Relaxed crystal structures

PbPo (Fm-3m), relaxed in HSE06:
{"group": "Fm-3m", "cell": {"a": 6.644}, "sites": [["Pb", "4a", 0, 0, 0], ["Po", "4b", 0.5, 0.5, 0.5]]}

HgPo (Fm-3m), relaxed in HSE06:
{"group": "Fm-3m", "cell": {"a": 6.23}, "sites": [["Hg", "4a", 0, 0, 0], ["Po", "4b", 0.5, 0.5, 0.5]]}
